Relaxed structures: amorphous SiO2/HfO2 with an oxide layer of 75% Ge and 25% Ag

Each slab has the added oxide between SiO2 below and HfO2 above. Learned potentials melted, quenched and relaxed it. DFT then relaxed only its middle, for up to 12 steps.

A slab (Ag2Ge6Hf24O109Si24), relaxed in r2SCAN:
165
Lattice="10.5 0 0 0 10.5 0 0 0 29" pbc="T T F"
O 3.696 0.195 5.281
O 1.957 2.213 5.319
O 0.95 10.071 5.368
O 6.264 9.827 5.481
Si 2.177 0.62 5.741
O 6.562 4.452 5.749
O 9.173 5.46 5.745
O 7.103 7.134 5.654
O 8.821 9.131 5.664
O 1.336 4.87 5.835
O 0.394 7.495 5.996
Si 5.102 0.3 6.137
O 3.919 3.954 6.093
Si 7.304 8.705 6.109
Si 2.313 3.588 6.185
Si 7.601 5.665 6.191
Si 10.387 9.056 6.152
O 5.554 1.892 6.257
Si 0.138 5.901 6.346
Si 5.445 3.518 6.551
O 2.238 0.575 7.349
O 4.855 10.169 7.622
O 2.057 3.175 7.732
O 6.982 8.707 7.722
O 10.259 9.547 7.695
O 7.612 5.646 7.814
O 0.058 5.784 7.96
O 5.776 3.847 8.141
Si 1.889 1.726 8.417
O 4.657 7.613 8.527
Si 5.565 8.991 8.487
O 0.335 1.472 8.813
Si 6.919 4.729 8.945
O 2.049 7.212 8.919
Si 10.296 10.442 9.023
Si 1.138 5.894 9.179
O 2.294 4.787 9.454
O 8.071 3.817 9.658
Si 3.434 7.61 9.654
O 2.656 2.11 9.831
O 8.849 10.448 9.758
O 5.813 9.519 9.963
O 6.116 5.451 10.126
O 0.785 9.722 10.079
O 3.147 9.025 10.425
Si 2.671 3.617 10.519
O 0.253 5.93 10.527
O 3.795 6.682 10.933
O 4.164 3.859 11.102
Si 8.203 3.402 11.235
Si 8.645 0.278 11.349
Si 1.799 9.444 11.279
O 8.607 1.883 11.443
Si 5.559 4.618 11.426
Si 5.748 9.753 11.544
O 1.474 3.807 11.639
Si 0.312 4.954 11.826
O 6.72 3.584 11.873
O 7.254 10.152 11.94
O 4.811 0.5 11.963
O 9.347 4.283 11.984
O 2.203 0.269 12.127
O 5.328 8.399 12.329
O 9.757 10.184 12.309
Si 4.513 6.994 12.37
O 1.389 8.304 12.37
O 5.495 5.728 12.589
Si 3.538 0.744 12.917
O 0.643 5.88 13.105
O 3.36 2.337 13.307
O 3.48 6.92 13.576
Si 0.821 7.411 13.605
Ag 0.165 0.715 13.813
Ag 8.209 9.652 14.196
O 9.931 7.937 14.269
O 3.677 10.459 14.309
Ge 2.743 2.694 14.888
O 1.952 4.264 15.137
O 1.571 7.407 15.132
O 6.376 0.467 15.24
O 1.484 1.476 15.247
O 6.916 3.334 15.435
Hf 3.556 6.725 15.534
O 5.008 5.381 15.603
O 4.576 8.311 15.739
Hf 4.591 10.244 16.018
Ge 6.847 1.793 16.238
O 3.874 2.295 16.167
O 8.388 8.517 16.224
Ge 6.484 4.817 16.302
Hf 10.305 7.857 16.287
O 7.77 5.897 16.747
Ge 1.164 4.339 16.779
O 8.354 1.565 17.079
O 0.226 2.919 17.054
O 0.27 5.827 17.104
Hf 1.098 1.047 17.157
O 0.202 9.69 17.176
O 3 10.285 17.36
O 5.687 1.336 17.612
O 2.77 4.444 17.586
O 5.813 9.184 17.736
O 3.086 7.172 17.779
Hf 7.527 7.774 17.783
O 5.955 3.999 17.854
O 5.752 6.708 17.97
Hf 4.13 2.834 18.199
O 9.584 7.662 18.334
Ge 4.532 7.943 18.469
O 2.304 1.829 18.622
Ge 8.86 2.31 18.604
O 10.171 1.131 18.849
O 8.693 3.99 18.938
Hf 9.87 5.674 19.242
Hf 9.921 9.583 19.19
Hf 6.235 0.155 19.319
O 7.851 9.404 19.262
Hf 2.91 0.029 19.427
O 0.908 4.421 19.376
Hf 6.017 5.325 19.432
Hf 2.536 5.584 19.359
O 4.227 4.246 19.666
O 7.784 6.48 19.724
O 4.48 9.301 19.701
O 4.524 1.451 19.826
O 7.67 1.618 19.784
O 1.249 9.591 19.768
O 4.433 6.745 19.922
O 0.988 6.849 19.917
O 2.666 0.333 21.495
O 6.171 0.333 21.495
O 9.669 0.332 21.497
O 2.674 5.584 21.495
O 6.175 5.583 21.492
O 9.671 5.582 21.494
O 2.675 2.86 21.695
O 6.176 2.861 21.692
O 9.674 2.861 21.694
O 2.674 8.112 21.69
O 6.172 8.111 21.687
O 9.674 8.11 21.69
Hf 0.923 1.749 21.981
Hf 7.924 1.748 21.982
Hf 4.426 1.75 21.98
Hf 0.924 6.999 21.977
Hf 4.423 6.999 21.975
Hf 7.923 6.999 21.975
Hf 2.675 4.335 23.082
Hf 6.176 4.338 23.08
Hf 9.674 4.335 23.082
Hf 2.672 9.586 23.08
Hf 6.172 9.583 23.079
Hf 9.672 9.585 23.08
O 4.426 5.631 23.449
O 0.921 0.38 23.454
O 4.42 0.381 23.452
O 7.922 0.381 23.456
O 0.923 3.188 23.509
O 4.427 3.191 23.506
O 7.924 3.192 23.506
O 0.924 5.63 23.45
O 7.923 5.634 23.453
O 0.922 8.44 23.502
O 4.423 8.439 23.503
O 7.921 8.44 23.499

A slab (Ag2Ge6Hf24O109Si24), relaxed in r2SCAN:
165
Lattice="10.5 0 0 0 10.5 0 0 0 29" pbc="T T F"
O 6.327 1.685 5.438
O 8.274 3.358 5.357
O 5.627 4.313 5.672
O 10.084 5.055 5.766
O 4.597 10.316 5.798
O 1.891 0.118 5.897
Si 6.782 3.162 5.928
O 0.167 2.249 6.071
Si 9.652 3.538 6.213
O 1.067 7.062 6.219
O 9.02 7.674 6.238
O 9.786 10.264 6.198
O 7.184 9.766 6.3
Si 5.993 0.391 6.366
O 3.271 8.268 6.438
O 3.303 5.57 6.513
Si 3.222 9.884 6.518
Si 0.534 0.724 6.6
Si 10.114 6.482 6.576
Si 8.67 9.215 6.728
Si 4.653 4.762 6.938
Si 2.508 6.942 6.93
O 6.888 3.154 7.557
O 4.352 3.371 7.774
O 9.363 3.619 7.796
O 5.704 0.952 7.89
O 5.41 5.811 7.904
O 3.261 10.345 8.07
O 0.81 0.624 8.23
O 9.987 6.098 8.168
Si 5.638 2.513 8.363
O 8.748 9.251 8.35
O 2.224 7.022 8.523
Si 9.175 4.836 8.834
O 6.569 7.898 8.848
Si 2.168 0.381 9.12
O 7.698 5.417 9.098
Si 6.348 6.304 9.103
Si 7.753 8.79 9.559
O 2.662 1.743 9.84
O 5.82 2.735 9.929
Si 1.971 6.883 10.072
O 9.834 4.463 10.257
O 1.885 5.317 10.444
O 2.105 9.86 10.389
O 7.016 10.02 10.353
O 5.704 6.098 10.562
O 3.333 7.603 10.596
O 8.54 7.85 10.629
O 0.646 7.558 10.702
Si 0.64 4.596 11.198
Si 3.174 9.044 11.295
Si 2.532 2.256 11.361
O 4.547 9.883 11.357
O 9.944 9.882 11.37
Si 5.521 2.782 11.516
O 1.185 3.112 11.508
Si 9.891 8.303 11.466
O 3.929 2.955 11.737
Si 6.093 10.28 11.655
O 6.107 1.365 12.086
Si 5.713 5.696 12.112
O 6.146 4.119 12.207
O 2.243 1.184 12.574
O 0.335 5.263 12.61
O 4.196 6.011 12.643
Ag 9.599 0.676 12.85
O 2.759 8.495 12.807
O 6.62 9.355 12.884
O 6.708 6.637 13.022
O 9.876 7.782 13.032
Si 3.553 7.236 13.502
Si 6.413 8.047 13.831
Ge 1.516 1.852 14.024
O 10.258 2.228 14.175
Hf 0.271 6.45 14.175
O 4.832 7.905 14.239
O 2.415 6.439 14.424
O 2.215 3.316 14.608
O 1.719 0.393 15.001
O 4.816 4.261 14.993
O 7.282 8.262 15.171
O 10.252 4.866 15.351
Ag 9.99 9.778 15.354
Ge 9.764 3.225 15.617
Hf 2.973 4.749 15.683
O 0.242 7.598 15.882
O 8.099 2.816 15.985
Ge 3.109 0.242 16.058
O 4.321 1.49 16.119
Ge 5.842 5.089 16.094
O 7.34 5.842 16.294
O 3.63 9.127 16.261
O 4.527 6.19 16.567
O 0.294 2.382 16.809
Hf 7.547 7.824 17.097
O 2.083 6.08 17.23
O 8.723 9.47 17.386
O 2.83 3.722 17.473
O 2.451 0.775 17.632
O 5.717 3.95 17.592
Ge 0.605 7.165 17.572
Hf 3.765 7.718 17.668
O 5.749 8.517 17.829
Hf 7.433 2.74 17.87
O 9.312 7.01 17.944
O 1.819 8.453 18.008
Hf 4.073 2.135 18.064
O 9.212 3.964 18.099
O 6.065 1.276 18.286
Ge 10.384 2.42 18.518
O 8.77 1.539 18.764
O 7.165 6.341 19.033
Hf 2.285 4.901 19.095
O 0.489 0.875 19.239
O 0.577 6.083 19.2
O 3.915 6.176 19.21
Hf 9.244 10.071 19.212
Hf 9.034 5.489 19.305
Hf 5.59 10.022 19.265
Hf 2.091 10.095 19.27
Hf 5.63 5.109 19.381
O 3.91 0.801 19.562
O 3.883 8.829 19.597
O 0.711 3.495 19.675
O 4 3.617 19.73
O 7.273 3.773 19.74
O 0.309 8.968 19.819
O 7.428 9.259 19.785
O 2.165 4.856 21.388
O 5.666 4.86 21.39
O 9.157 4.86 21.39
O 2.164 10.105 21.383
O 5.666 10.108 21.385
O 9.156 10.109 21.385
O 2.168 2.329 21.579
O 5.67 2.332 21.585
O 9.167 2.333 21.582
O 2.167 7.579 21.581
O 5.667 7.581 21.585
O 9.166 7.582 21.583
Hf 0.418 3.445 21.871
Hf 3.918 3.445 21.87
Hf 7.417 3.45 21.873
Hf 0.418 8.693 21.867
Hf 3.919 8.694 21.868
Hf 7.417 8.699 21.871
Hf 2.168 0.857 22.966
Hf 5.668 0.859 22.97
Hf 9.166 0.86 22.969
Hf 2.167 6.108 22.971
Hf 5.668 6.109 22.974
Hf 9.166 6.11 22.974
O 0.416 4.814 23.342
O 3.917 4.814 23.344
O 0.415 10.064 23.336
O 3.917 10.063 23.339
O 7.415 10.065 23.346
O 0.419 2.005 23.395
O 3.917 2.004 23.396
O 7.418 2.006 23.397
O 7.415 4.816 23.352
O 0.418 7.256 23.396
O 3.917 7.256 23.398
O 7.419 7.258 23.399

A slab (Ag2Ge6Hf24O109Si24), relaxed in r2SCAN:
165
Lattice="10.5 0 0 0 10.5 0 0 0 29" pbc="T T F"
O 10.432 10.447 5.147
O 2.629 0.649 5.248
O 0.204 5.222 5.245
O 7.85 9.579 5.27
O 0.784 2.546 5.426
O 2.8 4.302 5.365
O 8.093 5.905 5.436
O 5.471 4.987 5.477
O 6.049 7.687 5.63
O 9.876 7.841 5.599
O 5.212 10.276 5.644
Si 1.084 0.961 5.729
Si 1.238 4.073 5.826
Si 9.383 9.387 5.84
Si 6.55 6.152 5.943
Si 9.622 6.257 5.946
O 4.524 2.376 5.96
Si 6.425 9.243 6.028
Si 4.026 0.804 6.117
Si 4.257 4.004 6.06
O 1.032 0.646 7.316
O 1.184 4.244 7.438
O 9.28 9.691 7.445
O 6.723 6.075 7.538
O 3.598 0.367 7.65
O 4.113 4.438 7.617
O 9.85 6.064 7.564
O 6.734 9.429 7.63
Si 2.177 0.593 8.439
Si 8.024 10.09 8.394
O 7.815 1.216 8.484
Si 0.467 5.274 8.458
O 5.628 2.714 8.764
Si 4.731 4.018 9.037
O 1.752 6.007 9.111
Si 6.631 6.295 9.134
O 2.111 1.91 9.384
Si 6.933 2.114 9.497
O 1.949 9.879 9.514
O 10.188 4.537 9.644
O 6.036 7.729 9.56
O 5.581 5.204 9.712
O 7.786 3.436 9.789
O 8.036 6.03 9.897
O 8.412 9.654 9.88
O 3.654 3.769 10.218
Si 8.727 4.624 10.309
O 3.58 7.414 10.394
Si 2.156 6.658 10.53
Si 2.757 2.523 10.737
O 0.971 7.746 10.736
O 6.299 1.31 10.75
Si 5.02 8.065 10.775
Si 1.361 9.293 10.911
O 4.943 9.645 11.037
O 8.892 1.488 11.237
Si 8.962 10.367 11.233
O 0.054 10.094 11.396
O 3.729 1.446 11.463
Si 5.149 0.624 11.685
O 1.642 3.145 11.762
O 2.194 5.708 11.831
O 8.918 4.359 11.886
O 5.613 7.326 12.093
O 2.414 9.322 12.164
Ag 5.319 4.095 12.425
O 8.06 9.694 12.368
Ge 8.693 2.722 12.496
Si 1.931 4.431 12.816
O 7.088 2.721 13.13
O 5.529 0.639 13.246
O 9.163 7.171 13.19
Ag 1.252 1.048 13.4
O 3.245 3.957 13.608
O 9.899 2.398 13.671
Si 5.541 7.495 13.698
O 0.671 4.885 13.831
Ge 2.476 8.619 13.786
Ge 8.416 8.679 13.752
O 4.067 8.017 14.11
O 5.701 5.979 14.269
O 6.762 8.364 14.307
Ge 10.178 6.411 14.443
O 1.169 7.55 14.356
O 9.356 9.793 14.691
Hf 6.475 1.648 14.779
O 2.051 9.927 14.818
O 5.518 3.496 15.126
O 1.54 2.613 15.223
Hf 10.227 3.408 15.417
O 9.17 5.174 15.393
Si 5.372 5.061 15.547
O 8.167 2.626 15.629
Hf 3.359 2.987 15.636
O 4.728 1.3 15.814
O 9.551 7.467 15.822
Hf 0.411 9.273 15.911
O 3.782 5.057 15.975
O 7.213 0.536 16.668
O 0.68 0.481 16.839
O 6.322 5.435 16.798
O 1.079 4.926 16.985
Hf 8.212 6.424 17.063
O 1.459 7.93 17.154
O 7.164 8.217 17.29
O 10.055 2.887 17.43
Hf 2.737 6.158 17.498
O 4.174 7.518 17.537
O 3.289 2.355 17.578
Hf 8.015 2.439 17.582
Ge 4.709 1.334 17.653
O 9.576 9.158 17.746
Ge 7.962 9.876 17.805
O 5.986 2.596 18.188
O 8.205 4.381 18.258
O 4.72 10.246 18.27
O 9.543 6.507 18.514
O 8.869 0.958 18.649
Hf 0.409 1.148 18.636
O 3.982 5.031 18.59
Hf 5.501 8.365 18.637
Hf 0.013 4.582 18.671
Hf 0.404 8.059 18.816
Hf 5.796 4.676 18.902
O 1.522 6.299 19.217
O 7.093 9.694 19.325
O 1.137 2.936 19.367
O 6.614 6.495 19.365
O 1.224 9.881 19.359
O 5.255 8.331 20.696
O 0.089 4.803 20.848
O 5.455 4.712 20.91
O 0.138 8.033 20.942
O 0.154 1.08 20.99
O 2.667 8.167 21.037
O 5.479 1.202 21.094
O 2.744 4.706 21.096
O 2.684 1.05 21.182
Hf 1.844 2.913 21.324
Hf 1.637 6.368 21.343
Hf 6.671 9.862 21.33
O 7.939 4.406 21.386
Hf 1.556 9.864 21.407
Hf 6.88 6.232 21.513
O 7.915 8.258 21.557
O 7.99 0.774 21.982
Hf 6.791 2.711 22.472
Hf 4.154 8.14 22.451
Hf 9.518 4.592 22.57
Hf 4.274 4.841 22.605
Hf 9.576 7.933 22.608
Hf 4.206 0.954 22.704
Hf 9.751 1.254 22.703
O 0.515 2.917 22.849
O 3.43 2.918 22.774
O 0.324 6.344 22.912
O 3.011 6.458 22.941
O 5.503 6.67 22.887
O 5.449 9.677 22.9
O 8.384 6.284 23.031
O 2.9 9.801 23.013
O 10.422 9.829 23.056
O 8.602 2.864 23.412
O 5.962 4.197 23.392
O 5.732 1.645 23.712

A slab (Ag2Ge6Hf24O109Si24), relaxed in r2SCAN:
165
Lattice="10.5 0 0 0 10.5 0 0 0 29" pbc="T T F"
O 8.019 7.15 5.18
O 6.321 9.27 5.286
O 5.318 6.712 5.432
O 8.17 0.663 5.636
O 4.869 4.063 5.573
O 5.598 1.404 5.807
O 0.346 6.641 5.827
Si 6.573 7.713 5.758
O 3.066 2.214 5.985
Si 6.651 0.181 6.072
O 2.818 5.676 6.079
O 0.367 1.914 6.224
Si 4.449 5.534 6.173
Si 9.285 6.987 6.219
Si 4.62 2.615 6.305
O 8.524 3.012 6.405
Si 9.27 1.555 6.501
O 1.88 10.378 6.551
Si 1.857 1.486 6.783
Si 1.638 6.504 6.829
O 9.398 8.479 6.871
O 8.886 5.684 7.101
O 2.342 7.92 7.149
O 6.735 7.722 7.378
Si 8.494 4.187 7.517
O 6.513 10.289 7.67
O 9.37 0.597 7.824
O 4.791 5.529 7.768
Si 1.972 9.331 7.784
O 4.869 2.918 7.907
Si 9.541 9.507 8.127
O 7.057 4.287 8.218
O 1.124 5.967 8.296
O 2.27 1.735 8.37
O 9.59 3.572 8.545
Si 6.81 8.898 8.488
Si 5.484 4.293 8.562
O 0.569 9.319 8.62
O 3.149 9.835 8.776
O 8.32 9.056 9.117
Si 2.972 0.784 9.559
O 5.736 8.47 9.582
Si 1.07 5.88 9.878
Si 9.704 3.656 10.145
O 5.396 4.523 10.144
O 4.453 1.007 10.235
O 2.395 5.041 10.346
O 10.224 5.175 10.456
O 1.17 7.373 10.51
O 0.317 2.619 10.579
O 2.035 0.879 10.9
O 8.349 3.215 10.879
Si 5.25 8.176 11.086
O 3.659 7.881 11.162
Si 5.638 5.163 11.623
O 5.952 6.774 11.592
Si 5.147 0.67 11.688
Si 1.273 2.058 11.729
Si 2.176 7.626 11.742
O 6.424 1.662 11.827
O 5.586 9.584 11.842
Si 2.725 4.765 11.916
Si 7.452 2.868 12.184
O 2.17 3.312 12.272
O 4.249 4.862 12.373
O 6.726 4.304 12.451
O 2.091 6.137 12.61
O 4.071 0.932 12.864
O 1.76 8.589 12.925
O 0.442 1.573 13.021
O 8.311 2.417 13.481
Ge 9.837 2.072 14.283
Ge 3.966 1.05 14.595
Hf 1.99 7.39 14.551
O 2.761 2.3 14.895
O 3.757 6.703 15.037
O 5.423 1.821 15.207
O 9.965 0.656 15.281
O 10.052 3.51 15.268
O 0.568 6.363 15.337
O 3.752 10.051 15.441
O 6.519 5.891 15.687
Ag 7.147 7.927 15.729
O 7.351 10.135 16.047
O 9.526 8.516 16.149
O 1.733 8.563 16.103
Ge 4.868 5.98 16.176
Ag 7.467 4.035 16.327
Ge 3.062 3.228 16.358
O 4.433 4.296 16.446
Ge 9.066 10.163 16.372
O 1.719 4.297 16.562
Hf 6.255 1.168 16.836
Si 0.179 3.846 16.761
Hf 0.265 7.255 17.073
O 8.017 2.018 17.17
Hf 3.415 9.08 17.201
O 4.757 7.311 17.442
O 9.969 5.133 17.544
O 3.203 2.012 17.586
O 0.056 2.52 17.674
O 5.185 10.156 17.722
O 9.331 10.356 18.143
O 1.983 7.461 18.26
O 5.779 5.139 18.623
O 2.353 10.07 18.62
O 9.309 7.379 18.684
O 5.926 1.92 18.792
Hf 9.176 1.876 18.953
Hf 2.339 1.634 19.328
O 1.567 3.634 19.322
Hf 5.641 7.063 19.341
O 8.244 3.589 19.534
O 6.942 8.647 19.461
Hf 9.288 5.493 19.552
Hf 5.673 10.372 19.661
Hf 6.014 3.654 19.777
O 4.336 8.633 19.754
Hf 8.989 9.155 19.764
Hf 2.188 8.402 19.96
O 7.713 0.591 20.135
O 0.397 1.262 20.095
O 3.998 3.44 20.12
Ge 2.709 4.651 20.054
O 3.683 6.173 20.175
O 3.963 0.826 20.275
O 0.577 5.976 20.281
O 7.459 6.163 20.252
O 0.347 8.817 20.278
O 2.248 4.783 21.829
O 5.743 4.784 21.831
O 9.253 4.787 21.831
O 2.243 10.034 21.824
O 5.753 10.035 21.825
O 9.248 10.036 21.824
O 2.252 2.062 22.012
O 5.746 2.063 22.017
O 9.249 2.062 22.017
O 2.249 7.308 22.022
O 5.748 7.31 22.019
O 9.246 7.311 22.02
Hf 0.5 0.943 22.304
Hf 3.998 0.945 22.303
Hf 7.498 0.945 22.305
Hf 0.497 6.192 22.314
Hf 3.998 6.191 22.314
Hf 7.497 6.194 22.311
Hf 2.25 3.527 23.41
Hf 5.747 3.527 23.412
Hf 9.251 3.527 23.41
Hf 2.248 8.778 23.409
Hf 5.749 8.779 23.408
Hf 9.248 8.782 23.409
O 0.501 2.378 23.831
O 3.998 2.374 23.837
O 7.498 2.381 23.833
O 0.502 4.82 23.788
O 3.994 4.818 23.788
O 7.498 4.821 23.782
O 0.496 7.63 23.837
O 4 7.628 23.84
O 7.496 7.631 23.837
O 0.497 10.072 23.779
O 3.995 10.068 23.771
O 7.5 10.074 23.78

A slab (Ag2Ge6Hf24O109Si24), relaxed in r2SCAN:
165
Lattice="10.5 0 0 0 10.5 0 0 0 29" pbc="T T F"
O 5.676 0.878 5.17
O 5.989 3.707 5.303
O 4.788 8.552 5.386
O 7.83 5.786 5.578
O 5.156 6.067 5.933
O -0.001 6.681 6.025
Si 5.198 10.013 5.99
Si 5.959 2.256 6.053
Si 6.423 5.077 6.079
O 2.629 6.923 6.065
Si 4.192 7.309 6.293
O 2.158 2.069 6.447
O 1.403 4.589 6.442
Si 8.938 6.659 6.433
O 8.448 8.192 6.426
O 8.978 0.225 6.661
O 7.445 2.252 6.676
O 3.774 10.405 6.659
Si 1.363 6.176 6.765
O 10.113 2.678 6.968
O 6.44 9.789 7.011
Si 1.163 3.161 7.129
Si 3.377 1.341 7.243
O 4.737 2.256 7.153
Si 8.029 9.513 7.219
Si 8.837 1.728 7.273
O 6.666 4.734 7.673
O 8.926 6.031 7.943
O 4.245 7.67 7.89
O 1.363 6.406 8.393
O 6.693 7.176 8.514
Si 7.486 5.762 8.627
O 2.813 1.052 8.74
O 1.645 3.34 8.684
O 8.263 9.516 8.829
O 8.643 1.626 8.881
Si 5.213 7.354 9.131
Si 2.547 2.45 9.65
Si 8.438 0.299 9.79
O 4.94 5.85 9.872
O 3.659 3.546 10.016
Si 0.845 6.312 9.954
O 7.741 5.324 10.145
O 6.886 0.517 10.2
O 5.001 8.596 10.178
O 6.027 3.166 10.361
O 9.883 6.814 10.412
Si 4.925 4.365 10.586
O 0.931 4.819 10.59
O 1.906 7.283 10.73
O 9.48 0.181 10.968
O 4.634 0.818 11.018
Si 6.077 1.655 10.952
O 1.718 2.305 11.059
Si 8.501 6.35 11.207
Si 4.676 9.687 11.334
Ag 1.045 10.402 11.383
O 7.604 7.557 11.623
Si 1.134 3.706 11.73
O 3.115 9.307 11.842
Si 2.468 7.817 12.128
O 4.826 4.503 12.233
O 6.896 1.824 12.334
O 10.282 3.268 12.5
O 8.811 5.398 12.503
Ag 8.625 9.188 12.493
O 5.731 9.562 12.584
O 3.658 6.895 12.688
O 2.092 4.391 12.846
Ge 3.571 5.233 13.202
O 1.259 7.803 13.25
Si 9.285 4.186 13.404
Si 7.707 1.718 13.697
O 4.199 0.636 13.779
O 9.127 0.892 13.781
Si 5.556 10.265 14.039
O 1.432 1.016 14.091
O 8.112 3.245 14.065
O 6.707 0.799 14.6
O 10.099 4.75 14.684
Ge 3.005 1.291 14.809
O 3.33 2.999 14.827
Ge 10.428 0.556 14.884
Ge 1.156 8.269 14.931
O 3.521 5.529 14.98
O 10.256 9.318 15.025
O 5.371 9.161 15.184
O 2.55 9.176 15.341
Ge 3.034 4.212 16.038
O 0.904 7.079 16.264
O 0.026 1.32 16.448
O 3.498 0.92 16.465
Hf 10.133 5.376 16.479
O 8.461 6.384 16.527
Hf 4.071 9.331 16.62
O 1.431 4.093 16.834
O 3.66 7.492 17.45
O 3.858 3.948 17.561
O 9.627 3.782 17.843
O 5.419 10.462 17.753
Hf 0.605 2.372 17.986
Hf 4.549 1.82 18.15
O 6.202 2.85 18.131
O 9.734 8.774 18.079
Hf 8.229 7.336 18.198
O 6.229 7.977 18.237
O 2.407 9.548 18.176
Hf 1.288 7.748 18.358
O 10.146 6.32 18.623
O 2.512 2.041 18.731
Ge 4.696 7.218 18.821
O 7.699 5.667 19.244
O 2.205 6.217 19.194
O 7.777 0.434 19.386
O 0.395 0.886 19.414
Hf 2.852 4.381 19.446
O 4.787 5.62 19.43
Hf 6.15 9.83 19.544
Hf 6.306 4.161 19.553
Hf 9.496 4.661 19.662
Hf 9.447 9.958 19.658
Hf 2.369 0.109 19.793
O 4.379 0.585 19.854
O 0.88 3.681 19.897
O 4.464 3.24 20.102
O 4.483 8.414 20.096
O 7.962 8.477 20.114
O 0.939 8.774 20.122
O 8.045 3.313 20.181
O 2.684 4.497 21.742
O 6.181 4.5 21.741
O 9.675 4.501 21.742
O 2.683 9.747 21.742
O 6.183 9.751 21.743
O 9.675 9.752 21.744
O 2.687 1.971 21.934
O 6.188 1.974 21.939
O 9.687 1.976 21.939
O 2.688 7.222 21.935
O 6.188 7.225 21.94
O 9.686 7.226 21.939
Hf 0.937 3.088 22.226
Hf 4.437 3.089 22.226
Hf 7.936 3.091 22.229
Hf 0.938 8.338 22.227
Hf 4.438 8.338 22.227
Hf 7.936 8.341 22.231
Hf 2.687 0.502 23.326
Hf 6.187 0.503 23.329
Hf 9.686 0.505 23.328
Hf 2.688 5.751 23.324
Hf 6.188 5.752 23.328
Hf 9.686 5.754 23.327
O 0.934 4.459 23.694
O 4.437 4.458 23.697
O 7.932 4.461 23.701
O 0.934 9.709 23.696
O 4.438 9.709 23.699
O 7.932 9.712 23.703
O 0.94 1.65 23.752
O 4.435 1.65 23.753
O 7.938 1.653 23.755
O 0.94 6.899 23.752
O 4.437 6.9 23.753
O 7.939 6.903 23.755
